Relaxed structures: SnS on SnSe

In the stack, the two sheets are strained by up to about 3% to share a cell.

The stack (S26Se24Sn50), relaxed in r2SCAN+rVV10:
100
Lattice="9.5168 0 0 -3.4504 23.5833 0 0 0 23.1007" pbc="T T F"
Sn 6.701 0.828 6.986
Sn 0.857 2.804 6.997
Sn 4.536 4.768 7.005
Sn 8.222 6.737 7.02
Sn 2.364 8.698 7.023
Sn 6.06 10.652 6.962
Sn 0.215 12.619 6.998
Sn 3.887 14.595 7.005
Sn -1.943 16.566 7.016
Sn 1.722 18.522 7.014
Sn 5.418 20.482 6.977
Sn -0.436 22.453 7.02
Se 9.42 0.149 7.108
Se -0.743 9.973 7.137
Se 7.256 4.089 7.248
Se 5.086 8.013 7.237
Se 6.61 13.916 7.189
Se 0.769 15.88 7.248
Se 4.445 17.839 7.243
Se -1.392 19.805 7.225
Se 3.572 2.123 7.256
Se 1.413 6.052 7.26
Se 2.926 11.944 7.276
Se 2.28 21.77 7.262
Se 6.506 1.11 9.677
Se 0.645 3.071 9.689
Se 4.347 5.058 9.686
Se 8.026 7.043 9.709
Se 2.163 8.994 9.718
Se 5.851 10.923 9.652
Se 0.002 12.927 9.683
Se 3.709 14.885 9.689
Se -2.149 16.838 9.713
Se 1.526 18.809 9.704
Se 5.215 20.78 9.662
Se -0.642 22.765 9.708
Sn -3.378 23.461 9.82
Sn 3.776 1.826 9.94
Sn 7.451 3.764 9.925
Sn 5.301 7.71 9.921
Sn -0.569 9.721 9.866
Sn 3.14 11.628 9.95
Sn 6.793 13.593 9.873
Sn 0.978 15.58 9.935
Sn 4.651 17.546 9.925
Sn -1.197 19.507 9.939
Sn 2.498 21.444 9.935
Sn 1.629 5.738 9.951
Sn 2.183 3.715 13.129
Sn 7.736 5.523 13.143
Sn 3.821 7.328 13.135
Sn 1.587 12.784 13.123
Sn 3.234 16.407 13.14
Sn -0.669 18.211 13.149
Sn 0.975 21.848 13.126
Sn 0.507 0.083 13.22
Sn 6.094 1.897 13.153
Sn -0.076 9.124 13.198
Sn 5.485 10.969 13.157
Sn 7.146 14.621 13.177
Sn 4.877 20.027 13.151
S 8.525 2.968 13.535
S 6.249 8.419 13.531
S 2.324 10.234 13.546
S -1.606 12.051 13.514
S 4.012 13.875 13.54
S 5.664 17.485 13.546
S -2.211 21.112 13.531
S 3.403 22.942 13.532
S 2.927 1.175 13.551
S 4.597 4.797 13.561
S 0.659 6.601 13.555
S 0.074 15.682 13.551
S 1.728 19.309 13.555
S 5.711 2.078 15.703
S 1.786 3.891 15.672
S 7.38 5.698 15.697
S 3.448 7.522 15.685
S -0.485 9.33 15.724
S 5.122 11.142 15.711
S 1.189 12.969 15.678
S 6.788 14.766 15.734
S 2.855 16.59 15.684
S -1.075 18.41 15.68
S 4.519 20.216 15.703
S 0.593 22.035 15.685
S 0.121 0.257 15.758
Sn 3.302 0.985 16.1
Sn 8.884 2.812 16.085
Sn 4.96 4.615 16.104
Sn 1.041 6.423 16.1
Sn 6.613 8.233 16.084
Sn 2.708 10.062 16.094
Sn -1.233 11.884 16.067
Sn 4.359 13.681 16.091
Sn 0.446 15.498 16.098
Sn 6.031 17.31 16.092
Sn 2.105 19.129 16.099
Sn -1.822 20.948 16.079
Sn 3.753 22.752 16.086
